Relaxed surfaces of ScNiIn (P-62m)

Miller indices refer to the conventional cell with roughly a = 7.3 Å, c = 3.4 Å. A slab's termination, or an adsorbate's site, needn't be the most stable one. Unless it was free, the lattice is the bulk crystal's, which may come from another functional.

A (11-21) slab (12 In, 12 Ni and 12 Sc atoms), relaxed in r2SCAN with the first 18 atoms held:
36
Lattice="8.0814 0 0 -1.8725 7.8615 0 0 0 23.6448" pbc="T T F"
Ni 1.445 1.83 9.949
In 6.046 7.655 10.033
Sc 4.229 5.355 10.432
In 3.94 2.257 10.531
In 1.283 4.355 10.531
Sc 6.851 2.568 10.956
Sc 0.911 7.259 10.956
Ni 5.486 0.125 11.198
Ni -1.15 5.366 11.198
Ni 2.891 3.66 12.447
In 1.283 1.624 12.532
Sc 5.675 7.185 12.93
In 5.385 4.087 13.029
In 2.728 6.185 13.029
Sc 4.229 1.228 13.455
Sc 0.215 4.399 13.455
Ni 6.932 1.955 13.696
Ni 0.296 7.196 13.696
In 4.552 5.763 7.423
Ni 6.108 7.733 7.491
In 2.405 0.293 7.916
In -0.273 2.408 7.916
Sc 2.75 3.482 8.08
Sc 5.372 0.567 8.575
Sc -0.693 5.357 8.575
Ni 5.449 3.523 8.701
Ni 2.164 6.117 8.701
Ni 4.325 5.476 14.976
Sc 0.95 1.203 15.313
In 2.761 3.496 15.251
In 6.144 0.082 15.66
In -1.343 5.995 15.66
Ni 3.731 1.114 15.817
Sc 5.781 3.081 15.764
Ni 0.219 3.887 15.817
Sc 1.658 6.337 15.764

A (11-21) slab (12 In, 12 Ni and 12 Sc atoms), relaxed in r2SCAN with the first 18 atoms held:
36
Lattice="8.0814 0 0 -1.8725 7.8615 0 0 0 23.6448" pbc="T T F"
In 4.552 5.763 6.173
Ni 6.108 7.733 6.241
In 2.405 0.293 6.666
In -0.273 2.408 6.666
Sc 2.75 3.482 6.83
Sc 5.372 0.567 7.325
Sc -0.693 5.357 7.325
Ni 5.449 3.523 7.451
Ni 2.164 6.117 7.451
Ni 1.445 1.83 8.699
In 6.046 7.655 8.783
Sc 4.229 5.355 9.182
In 3.94 2.257 9.281
In 1.283 4.355 9.281
Sc 6.851 2.568 9.706
Sc 0.911 7.259 9.706
Ni 5.486 0.125 9.948
Ni -1.15 5.366 9.948
Ni 2.911 3.685 11.224
In 1.318 1.669 11.26
Sc 5.705 7.223 11.721
In 5.39 4.133 11.763
In 2.772 6.201 11.763
Sc 4.285 1.254 12.185
Sc 0.227 4.459 12.185
Ni 7 2.03 12.56
Ni 0.353 7.28 12.56
Ni 4.369 5.532 13.737
In 2.794 3.537 13.991
Sc 0.989 1.252 14.075
In 6.175 0.139 14.438
In -1.296 6.039 14.438
Ni 3.75 1.137 14.541
Sc 5.789 3.149 14.533
Ni 0.238 3.912 14.541
Sc 1.722 6.361 14.533

A (11-21) slab (12 In, 12 Ni and 12 Sc atoms), relaxed in r2SCAN with the first 18 atoms held:
36
Lattice="8.0814 0 0 -1.8725 7.8615 0 0 0 23.6448" pbc="T T F"
Ni 3.731 1.114 6.578
Sc 5.781 3.081 6.63
Ni 0.219 3.887 6.578
Sc 1.658 6.337 6.63
In 6.144 0.082 6.734
In -1.343 5.995 6.734
Sc 0.95 1.203 7.082
In 2.761 3.496 7.144
Ni 4.325 5.476 7.419
Ni 6.932 1.955 8.699
Ni 0.296 7.196 8.699
Sc 4.229 1.228 8.94
Sc 0.215 4.399 8.94
In 5.385 4.087 9.365
In 2.728 6.185 9.365
Sc 5.675 7.185 9.465
In 1.283 1.624 9.863
Ni 2.891 3.66 9.948
Ni 5.45 0.078 11.225
Ni -1.187 5.319 11.225
Sc 6.791 2.52 11.436
Sc 0.878 7.19 11.436
In 3.868 2.175 11.844
In 1.22 4.267 11.844
Sc 4.165 5.273 11.93
In 6.031 7.636 12.285
Ni 1.414 1.79 12.656
Ni 5.386 3.484 13.675
Ni 2.141 6.047 13.675
Sc 5.347 0.514 13.798
Sc -0.739 5.32 13.798
Sc 2.707 3.428 14.32
In 2.415 0.175 14.524
In -0.39 2.39 14.524
Ni 6.094 7.716 14.811
In 4.532 5.738 14.941

A (11-21) slab with H added as an adsorbate (1 H, 12 In, 12 Ni and 12 Sc atoms), relaxed in r2SCAN with the first 18 atoms held:
37
Lattice="8.0814 0 0 -1.8725 7.8615 0 0 0 23.6448" pbc="T T F"
In 4.552 5.763 6.173
Ni 6.108 7.733 6.241
In 2.405 0.293 6.666
In -0.273 2.408 6.666
Sc 2.75 3.482 6.83
Sc 5.372 0.567 7.325
Sc -0.693 5.357 7.325
Ni 5.449 3.523 7.451
Ni 2.164 6.117 7.451
Ni 1.445 1.83 8.699
In 6.046 7.655 8.783
Sc 4.229 5.355 9.182
In 3.94 2.257 9.281
In 1.283 4.355 9.281
Sc 6.851 2.568 9.706
Sc 0.911 7.259 9.706
Ni 5.486 0.125 9.948
Ni -1.15 5.366 9.948
Ni 2.923 3.688 11.218
In 1.329 1.662 11.29
Sc 5.671 7.243 11.705
In 5.403 4.137 11.777
In 2.751 6.204 11.759
Sc 4.298 1.265 12.196
Sc 0.252 4.425 12.169
Ni 0.305 7.213 12.453
Ni 7.011 2.006 12.552
Ni 4.283 5.505 13.725
In 2.769 3.495 13.987
Sc 1.052 1.121 14.149
In -1.37 5.921 14.34
In 6.138 0.102 14.415
Sc 5.745 3.046 14.523
Ni 0.215 3.83 14.498
Sc 1.609 6.402 14.531
Ni 3.693 1.114 14.66
H 2.583 0.241 15.467

A (11-21) slab with H added as an adsorbate (1 H, 12 In, 12 Ni and 12 Sc atoms), relaxed in r2SCAN with the first 18 atoms held:
37
Lattice="8.0814 0 0 -1.8725 7.8615 0 0 0 23.6448" pbc="T T F"
Ni 3.731 1.114 6.578
Sc 5.781 3.081 6.63
Ni 0.219 3.887 6.578
Sc 1.658 6.337 6.63
In 6.144 0.082 6.734
In -1.343 5.995 6.734
Sc 0.95 1.203 7.082
In 2.761 3.496 7.144
Ni 4.325 5.476 7.419
Ni 6.932 1.955 8.699
Ni 0.296 7.196 8.699
Sc 4.229 1.228 8.94
Sc 0.215 4.399 8.94
In 5.385 4.087 9.365
In 2.728 6.185 9.365
Sc 5.675 7.185 9.465
In 1.283 1.624 9.863
Ni 2.891 3.66 9.948
Ni 5.465 0.086 11.213
Ni -1.157 5.36 11.171
Sc 6.811 2.549 11.457
Sc 0.903 7.208 11.461
In 3.908 2.194 11.809
In 1.241 4.273 11.859
Sc 4.171 5.298 11.937
In 6.022 7.659 12.299
Ni 1.479 1.771 12.606
Ni 2.132 6.043 13.687
Sc 5.307 0.562 13.843
Sc -0.821 5.237 13.75
Ni 5.354 3.334 13.857
Sc 2.745 3.338 14.332
In 2.338 0.098 14.509
In -0.302 2.312 14.513
H 4.501 2.307 14.826
Ni 6.053 7.619 14.838
In 4.469 5.703 14.961

A (11-21) slab with H added as an adsorbate (1 H, 12 In, 12 Ni and 12 Sc atoms), relaxed in r2SCAN with the first 18 atoms held:
37
Lattice="8.0814 0 0 -1.8725 7.8615 0 0 0 23.6448" pbc="T T F"
In 4.552 5.763 6.173
Ni 6.108 7.733 6.241
In 2.405 0.293 6.666
In -0.273 2.408 6.666
Sc 2.75 3.482 6.83
Sc 5.372 0.567 7.325
Sc -0.693 5.357 7.325
Ni 5.449 3.523 7.451
Ni 2.164 6.117 7.451
Ni 1.445 1.83 8.699
In 6.046 7.655 8.783
Sc 4.229 5.355 9.182
In 3.94 2.257 9.281
In 1.283 4.355 9.281
Sc 6.851 2.568 9.706
Sc 0.911 7.259 9.706
Ni 5.486 0.125 9.948
Ni -1.15 5.366 9.948
Ni 2.915 3.69 11.223
In 1.318 1.66 11.262
Sc 5.697 7.213 11.718
In 5.387 4.144 11.781
In 2.778 6.201 11.767
Sc 4.286 1.241 12.181
Sc 0.232 4.447 12.169
Ni 6.984 2.018 12.561
Ni 0.342 7.248 12.558
Ni 4.295 5.457 13.808
In 2.718 3.418 13.906
Sc 0.947 1.18 14.08
In 6.158 0.117 14.403
In -1.308 5.989 14.396
Ni 3.729 1.077 14.532
Sc 5.735 3.096 14.54
Ni 0.188 3.843 14.504
Sc 1.718 6.275 14.537
H 3.575 5.177 15.131

A (11-21) slab with CO added as an adsorbate (1 C, 12 In, 12 Ni, 1 O and 12 Sc atoms), relaxed in r2SCAN with the first 18 atoms held:
38
Lattice="8.0814 0 0 -1.8725 7.8615 0 0 0 23.6448" pbc="T T F"
In 4.552 5.763 6.173
Ni 6.108 7.733 6.241
In 2.405 0.293 6.666
In -0.273 2.408 6.666
Sc 2.75 3.482 6.83
Sc 5.372 0.567 7.325
Sc -0.693 5.357 7.325
Ni 5.449 3.523 7.451
Ni 2.164 6.117 7.451
Ni 1.445 1.83 8.699
In 6.046 7.655 8.783
Sc 4.229 5.355 9.182
In 3.94 2.257 9.281
In 1.283 4.355 9.281
Sc 6.851 2.568 9.706
Sc 0.911 7.259 9.706
Ni 5.486 0.125 9.948
Ni -1.15 5.366 9.948
Ni 2.926 3.704 11.218
In 1.338 1.671 11.288
Sc 5.709 7.231 11.7
In 5.408 4.134 11.776
In 2.767 6.217 11.777
Sc 4.312 1.275 12.146
Sc 0.258 4.444 12.167
Ni 6.998 2.009 12.55
Ni 0.357 7.268 12.574
Ni 4.312 5.47 13.738
In 2.791 3.444 13.984
Sc 0.964 1.181 14.12
In 6.097 0.095 14.349
In -1.344 5.945 14.36
Sc 5.744 3.059 14.537
Ni 0.217 3.839 14.498
Sc 1.685 6.296 14.579
Ni 3.612 1.001 14.767
C 2.897 0.63 16.304
O 2.501 0.513 17.391

A (11-21) slab with CO added as an adsorbate (1 C, 12 In, 12 Ni, 1 O and 12 Sc atoms), relaxed in r2SCAN with the first 18 atoms held:
38
Lattice="8.0814 0 0 -1.8725 7.8615 0 0 0 23.6448" pbc="T T F"
In 4.552 5.763 6.173
Ni 6.108 7.733 6.241
In 2.405 0.293 6.666
In -0.273 2.408 6.666
Sc 2.75 3.482 6.83
Sc 5.372 0.567 7.325
Sc -0.693 5.357 7.325
Ni 5.449 3.523 7.451
Ni 2.164 6.117 7.451
Ni 1.445 1.83 8.699
In 6.046 7.655 8.783
Sc 4.229 5.355 9.182
In 3.94 2.257 9.281
In 1.283 4.355 9.281
Sc 6.851 2.568 9.706
Sc 0.911 7.259 9.706
Ni 5.486 0.125 9.948
Ni -1.15 5.366 9.948
Ni 2.922 3.698 11.216
In 1.332 1.666 11.304
Sc 5.715 7.227 11.694
In 5.406 4.131 11.773
In 2.762 6.218 11.776
Sc 4.291 1.274 12.158
Sc 0.262 4.446 12.156
Ni 6.987 2.016 12.535
Ni 0.352 7.262 12.593
Ni 4.302 5.463 13.739
In 2.794 3.445 13.982
Sc 0.902 1.217 14.169
In 6.105 0.087 14.314
In -1.358 5.926 14.311
Sc 5.747 3.054 14.533
Ni 0.223 3.862 14.488
Sc 1.697 6.302 14.588
Ni 3.699 1.021 14.751
C 2.495 0.729 15.946
O 1.39 0.765 16.413

A (11-21) slab with CO added as an adsorbate (1 C, 12 In, 12 Ni, 1 O and 12 Sc atoms), relaxed in r2SCAN with the first 18 atoms held:
38
Lattice="8.0814 0 0 -1.8725 7.8615 0 0 0 23.6448" pbc="T T F"
Ni 3.731 1.114 6.578
Sc 5.781 3.081 6.63
Ni 0.219 3.887 6.578
Sc 1.658 6.337 6.63
In 6.144 0.082 6.734
In -1.343 5.995 6.734
Sc 0.95 1.203 7.082
In 2.761 3.496 7.144
Ni 4.325 5.476 7.419
Ni 6.932 1.955 8.699
Ni 0.296 7.196 8.699
Sc 4.229 1.228 8.94
Sc 0.215 4.399 8.94
In 5.385 4.087 9.365
In 2.728 6.185 9.365
Sc 5.675 7.185 9.465
In 1.283 1.624 9.863
Ni 2.891 3.66 9.948
Ni 5.437 0.071 11.223
Ni -1.191 5.306 11.223
Sc 6.75 2.515 11.433
Sc 0.883 7.149 11.433
In 3.811 2.162 11.847
In 1.22 4.208 11.848
Sc 4.158 5.265 11.888
In 6.022 7.625 12.327
Ni 1.394 1.763 12.857
Ni 5.353 3.51 13.662
Ni 2.175 6.021 13.662
Sc 5.326 0.541 13.772
Sc -0.708 5.307 13.773
Sc 2.734 3.462 14.338
In 2.49 0.085 14.541
In -0.493 2.445 14.539
In 4.575 5.791 14.832
Ni 6.172 7.818 14.902
C 0.029 0.061 16.626
O 0.036 0.084 17.779
